Relaxed structures from a DFT study of CH3CH(CH)O adsorbed on Si/Ti-terminated C54-TiSi2(131) (axes a < b < c)

They can include metastable forms and reference structures, such as a clean host or a free molecule. Learned potentials proposed many of the starting structures, and made any amorphous part.

A slab (C3H5OSi48Ti24), relaxed in rev-vdW-DF2 with the first 36 atoms held:
81
Lattice="11.2998 0 0 -0.3276 9.7828 0 0 0 25" pbc="T T F"
Ti 2.534 0.134 6.02
Si -0.004 1.211 6
Si 8.731 2.317 6.04
Ti 6.192 3.394 6.02
Si 3.653 4.472 6
Si 1.088 5.578 6.04
Ti 9.849 6.655 6.02
Si 7.311 7.733 6
Si 4.746 8.839 6.04
Si 6.667 0.95 6.575
Si 4.103 2.057 6.615
Ti 1.564 3.134 6.596
Si 10.325 4.211 6.575
Si 7.76 5.317 6.615
Ti 5.221 6.395 6.596
Si 2.682 7.472 6.575
Si 0.117 8.578 6.615
Ti 8.879 9.656 6.596
Si 4.083 0.167 8.302
Si 1.518 1.274 8.342
Ti 10.279 2.351 8.322
Si 7.74 3.428 8.302
Si 5.175 4.535 8.342
Ti 2.636 5.612 8.322
Si 0.098 6.689 8.302
Si 8.832 7.796 8.342
Ti 6.294 8.873 8.322
Si 8.189 1.013 8.918
Ti 5.651 2.09 8.898
Si 3.112 3.168 8.878
Si 0.547 4.274 8.918
Ti 9.308 5.351 8.898
Si 6.769 6.428 8.878
Si 4.204 7.535 8.918
Ti 1.666 8.612 8.898
Si 10.427 9.69 8.878
Si 0.516 2.393 10.626
Si 4.177 5.649 10.615
Si 7.826 8.899 10.612
Si 5.599 0.267 10.685
Ti 3.051 1.331 10.67
Si 9.264 3.517 10.679
Ti 6.71 4.582 10.668
Si 1.603 6.776 10.669
Ti 10.355 7.848 10.662
Ti 9.723 1.039 11.195
Si 7.233 2.149 11.171
Ti 2.083 4.308 11.22
Si 10.88 5.41 11.185
Ti 5.732 7.564 11.248
Si 3.225 8.667 11.185
Si 0.94 0.001 11.262
Si 4.609 3.257 11.285
Si 8.261 6.522 11.295
Ti 7.18 0.299 12.867
Si 4.672 1.258 12.947
Si 1.985 2.461 12.94
Ti 10.81 3.543 12.893
Si 8.348 4.522 12.902
Si 5.689 5.667 12.921
Ti 3.161 6.82 12.945
Si 0.635 7.819 12.88
Si 9.311 8.987 12.975
Ti 6.217 3.239 13.447
Si 11.214 1.047 13.45
Si 8.772 2.109 13.542
Si 3.639 4.284 13.482
Si 1.069 5.422 13.513
Ti 9.859 6.508 13.454
Si 7.348 7.572 13.507
Si 4.941 8.65 13.51
Ti 2.19 9.733 13.65
C 3.617 8.04 14.666
H 3.579 6.932 14.899
O 2.591 0.05 15.486
C 3.162 8.806 15.921
H 5.192 0.338 16.144
H 2.578 8.1 16.543
C 4.283 9.409 16.751
H 4.964 8.621 17.107
H 4.191 0.159 17.616

A slab (C3H5OSi48Ti24), relaxed in rev-vdW-DF2 with the first 36 atoms held:
81
Lattice="11.2998 0 0 -0.3276 9.7828 0 0 0 25" pbc="T T F"
Ti 2.534 0.134 6.02
Si -0.004 1.211 6
Si 8.731 2.317 6.04
Ti 6.192 3.394 6.02
Si 3.653 4.472 6
Si 1.088 5.578 6.04
Ti 9.849 6.655 6.02
Si 7.311 7.733 6
Si 4.746 8.839 6.04
Si 6.667 0.95 6.575
Si 4.103 2.057 6.615
Ti 1.564 3.134 6.596
Si 10.325 4.211 6.575
Si 7.76 5.317 6.615
Ti 5.221 6.395 6.596
Si 2.682 7.472 6.575
Si 0.117 8.578 6.615
Ti 8.879 9.656 6.596
Si 4.083 0.167 8.302
Si 1.518 1.274 8.342
Ti 10.279 2.351 8.322
Si 7.74 3.428 8.302
Si 5.175 4.535 8.342
Ti 2.636 5.612 8.322
Si 0.098 6.689 8.302
Si 8.832 7.796 8.342
Ti 6.294 8.873 8.322
Si 8.189 1.013 8.918
Ti 5.651 2.09 8.898
Si 3.112 3.168 8.878
Si 0.547 4.274 8.918
Ti 9.308 5.351 8.898
Si 6.769 6.428 8.878
Si 4.204 7.535 8.918
Ti 1.666 8.612 8.898
Si 10.427 9.69 8.878
Si 0.53 2.39 10.616
Si 9.297 3.506 10.633
Si 4.164 5.66 10.601
Si 7.832 8.906 10.625
Si 5.598 0.257 10.68
Ti 3.041 1.314 10.659
Ti 6.695 4.588 10.727
Si 1.608 6.791 10.695
Ti 10.367 7.855 10.659
Si 7.254 2.134 11.121
Ti 9.735 1.061 11.187
Si 4.579 3.252 11.233
Ti 2.086 4.315 11.23
Si 10.882 5.42 11.19
Si 3.24 8.666 11.198
Si 8.273 6.512 11.346
Ti 5.751 7.549 11.277
Si 0.626 9.781 11.28
Ti 7.113 0.346 12.885
Si 4.647 1.265 12.903
Ti 10.804 3.553 12.881
Ti 3.178 6.786 12.893
Si 0.708 7.799 12.929
Si 9.35 9.055 12.936
Si 1.981 2.454 12.955
Si 8.375 4.526 12.993
Si 5.649 5.721 13.056
Ti 6.218 3.231 13.311
Si 3.635 4.289 13.439
Si 11.262 1.089 13.508
Si 8.792 2.098 13.524
Si 1.075 5.415 13.548
Ti 9.856 6.581 13.489
Si 7.336 7.792 13.475
Ti 2.206 9.78 13.465
Si 4.723 8.676 13.559
C 6.954 4.979 14.418
O 8.196 6.996 14.822
H 6.51 4.141 15.052
C 7.505 5.912 15.489
H 9.319 4.796 15.914
H 6.669 6.369 16.055
C 8.47 5.245 16.456
H 7.961 4.443 17.01
H 8.852 5.982 17.177

A slab (C3H5OSi48Ti24), relaxed in rev-vdW-DF2 with the first 36 atoms held:
81
Lattice="11.2998 0 0 -0.3276 9.7828 0 0 0 25" pbc="T T F"
Ti 2.534 0.134 6.02
Si -0.004 1.211 6
Si 8.731 2.317 6.04
Ti 6.192 3.394 6.02
Si 3.653 4.472 6
Si 1.088 5.578 6.04
Ti 9.849 6.655 6.02
Si 7.311 7.733 6
Si 4.746 8.839 6.04
Si 6.667 0.95 6.575
Si 4.103 2.057 6.615
Ti 1.564 3.134 6.596
Si 10.325 4.211 6.575
Si 7.76 5.317 6.615
Ti 5.221 6.395 6.596
Si 2.682 7.472 6.575
Si 0.117 8.578 6.615
Ti 8.879 9.656 6.596
Si 4.083 0.167 8.302
Si 1.518 1.274 8.342
Ti 10.279 2.351 8.322
Si 7.74 3.428 8.302
Si 5.175 4.535 8.342
Ti 2.636 5.612 8.322
Si 0.098 6.689 8.302
Si 8.832 7.796 8.342
Ti 6.294 8.873 8.322
Si 8.189 1.013 8.918
Ti 5.651 2.09 8.898
Si 3.112 3.168 8.878
Si 0.547 4.274 8.918
Ti 9.308 5.351 8.898
Si 6.769 6.428 8.878
Si 4.204 7.535 8.918
Ti 1.666 8.612 8.898
Si 10.427 9.69 8.878
Si 0.521 2.39 10.632
Si 4.175 5.641 10.618
Si 7.824 8.914 10.634
Si 5.605 0.26 10.675
Ti 3.059 1.32 10.651
Si 9.272 3.525 10.693
Ti 6.712 4.584 10.664
Si 1.621 6.782 10.68
Ti 10.364 7.854 10.686
Ti 9.725 1.036 11.192
Si 7.236 2.148 11.174
Ti 2.089 4.301 11.239
Ti 5.735 7.563 11.189
Si 3.245 8.672 11.172
Si 0.958 0.002 11.273
Si 4.612 3.26 11.28
Si 10.888 5.42 11.275
Si 8.256 6.523 11.254
Ti 7.125 0.297 12.891
Si 4.682 1.277 12.889
Si 2.049 2.403 12.883
Si 8.317 4.562 12.869
Ti 3.184 6.817 12.868
Si 0.688 7.786 12.927
Ti 10.823 3.536 13.009
Si 5.671 5.735 12.965
Si 9.262 9.025 12.964
Ti 6.21 3.262 13.442
Ti 2.224 9.767 13.443
Si 11.263 1.004 13.466
Si 8.738 2.12 13.514
Si 3.693 4.314 13.462
Si 1.229 5.39 13.549
Si 7.223 7.603 13.453
Si 4.77 8.637 13.521
Ti 9.798 6.579 13.573
C 0.352 4.37 14.87
H 1.023 3.625 15.332
O 10.111 6.163 15.299
C 10.898 5.161 15.932
H 9.247 3.784 16.171
H 0.31 5.692 16.6
C 9.998 4.285 16.8
H 10.593 3.514 17.311
H 9.488 4.899 17.555

A slab (C3H5OSi48Ti24), relaxed in rev-vdW-DF2 with the first 36 atoms held:
81
Lattice="11.2998 0 0 -0.3276 9.7828 0 0 0 25" pbc="T T F"
Ti 2.534 0.134 6.02
Si -0.004 1.211 6
Si 8.731 2.317 6.04
Ti 6.192 3.394 6.02
Si 3.653 4.472 6
Si 1.088 5.578 6.04
Ti 9.849 6.655 6.02
Si 7.311 7.733 6
Si 4.746 8.839 6.04
Si 6.667 0.95 6.575
Si 4.103 2.057 6.615
Ti 1.564 3.134 6.596
Si 10.325 4.211 6.575
Si 7.76 5.317 6.615
Ti 5.221 6.395 6.596
Si 2.682 7.472 6.575
Si 0.117 8.578 6.615
Ti 8.879 9.656 6.596
Si 4.083 0.167 8.302
Si 1.518 1.274 8.342
Ti 10.279 2.351 8.322
Si 7.74 3.428 8.302
Si 5.175 4.535 8.342
Ti 2.636 5.612 8.322
Si 0.098 6.689 8.302
Si 8.832 7.796 8.342
Ti 6.294 8.873 8.322
Si 8.189 1.013 8.918
Ti 5.651 2.09 8.898
Si 3.112 3.168 8.878
Si 0.547 4.274 8.918
Ti 9.308 5.351 8.898
Si 6.769 6.428 8.878
Si 4.204 7.535 8.918
Ti 1.666 8.612 8.898
Si 10.427 9.69 8.878
Si 0.516 2.383 10.626
Si 4.184 5.653 10.618
Si 1.653 6.767 10.635
Si 7.823 8.921 10.602
Si 5.593 0.269 10.695
Ti 3.052 1.332 10.657
Si 9.254 3.517 10.68
Ti 6.697 4.578 10.66
Ti 10.352 7.849 10.729
Si 10.91 5.391 11.12
Si 7.224 2.147 11.197
Ti 2.09 4.321 11.188
Si 8.236 6.515 11.233
Ti 5.744 7.577 11.229
Si 3.241 8.679 11.187
Ti 9.734 1.028 11.281
Si 4.61 3.26 11.278
Si 0.629 9.776 11.347
Ti 7.162 0.264 12.889
Si 4.694 1.279 12.927
Si 2.035 2.53 12.934
Ti 10.769 3.603 12.887
Si 8.301 4.534 12.905
Ti 3.161 6.816 12.886
Si 5.637 5.72 12.957
Si 0.735 7.784 12.979
Si 9.308 8.987 13.072
Ti 9.88 6.492 13.31
Si 7.29 7.553 13.444
Ti 2.544 0.058 13.485
Si 0.027 1.263 13.489
Si 8.69 2.168 13.545
Ti 6.188 3.262 13.463
Si 3.619 4.348 13.504
Si 1.149 5.357 13.53
Si 4.736 8.675 13.548
C 10.622 8.231 14.418
O 0.913 0.455 14.826
H 10.187 7.387 15.05
C -0.073 9.127 15.487
H 9.752 0.432 16.02
H 0.735 8.571 16.002
C 10.231 9.649 16.512
H 9.777 8.809 17.061
H 11.068 0.523 17.231

A slab (C3H5OSi48Ti24), relaxed in rev-vdW-DF2 with the first 36 atoms held:
81
Lattice="11.2998 0 0 -0.3276 9.7828 0 0 0 25" pbc="T T F"
Ti 2.534 0.134 6.02
Si -0.004 1.211 6
Si 8.731 2.317 6.04
Ti 6.192 3.394 6.02
Si 3.653 4.472 6
Si 1.088 5.578 6.04
Ti 9.849 6.655 6.02
Si 7.311 7.733 6
Si 4.746 8.839 6.04
Si 6.667 0.95 6.575
Si 4.103 2.057 6.615
Ti 1.564 3.134 6.596
Si 10.325 4.211 6.575
Si 7.76 5.317 6.615
Ti 5.221 6.395 6.596
Si 2.682 7.472 6.575
Si 0.117 8.578 6.615
Ti 8.879 9.656 6.596
Si 4.083 0.167 8.302
Si 1.518 1.274 8.342
Ti 10.279 2.351 8.322
Si 7.74 3.428 8.302
Si 5.175 4.535 8.342
Ti 2.636 5.612 8.322
Si 0.098 6.689 8.302
Si 8.832 7.796 8.342
Ti 6.294 8.873 8.322
Si 8.189 1.013 8.918
Ti 5.651 2.09 8.898
Si 3.112 3.168 8.878
Si 0.547 4.274 8.918
Ti 9.308 5.351 8.898
Si 6.769 6.428 8.878
Si 4.204 7.535 8.918
Ti 1.666 8.612 8.898
Si 10.427 9.69 8.878
Si 0.512 2.378 10.612
Si 4.174 5.655 10.627
Si 7.834 8.91 10.615
Si 5.588 0.256 10.67
Ti 3.04 1.327 10.663
Si 9.258 3.528 10.687
Ti 6.709 4.592 10.673
Si 1.621 6.778 10.679
Ti 10.367 7.843 10.669
Ti 9.719 1.04 11.241
Si 7.21 2.145 11.182
Ti 2.081 4.301 11.194
Si 10.891 5.411 11.171
Ti 5.74 7.57 11.218
Si 3.238 8.672 11.184
Si 0.947 0 11.293
Si 4.597 3.263 11.262
Si 8.266 6.518 11.291
Ti 7.145 0.306 12.948
Si 4.62 1.298 12.88
Ti 10.839 3.562 12.868
Si 5.643 5.725 12.94
Ti 3.168 6.805 12.893
Si 0.706 7.783 12.901
Si 9.342 8.931 12.923
Si 1.996 2.467 12.975
Si 8.334 4.519 12.952
Si 3.57 4.31 13.45
Si 0.036 1.049 13.506
Si 8.945 2.115 13.501
Si 1.131 5.371 13.543
Ti 9.875 6.502 13.45
Si 7.293 7.552 13.487
Si 4.728 8.684 13.511
Ti 2.217 9.769 13.453
Ti 6.172 3.213 13.649
C 7.609 1.546 14.659
H 7.519 0.446 14.909
O 6.236 3.324 15.485
C 7.208 2.357 15.905
H 8.076 2.914 16.306
H 5.763 0.9 16.586
C 6.614 1.471 16.989
H 7.37 0.763 17.363
H 6.261 2.091 17.824
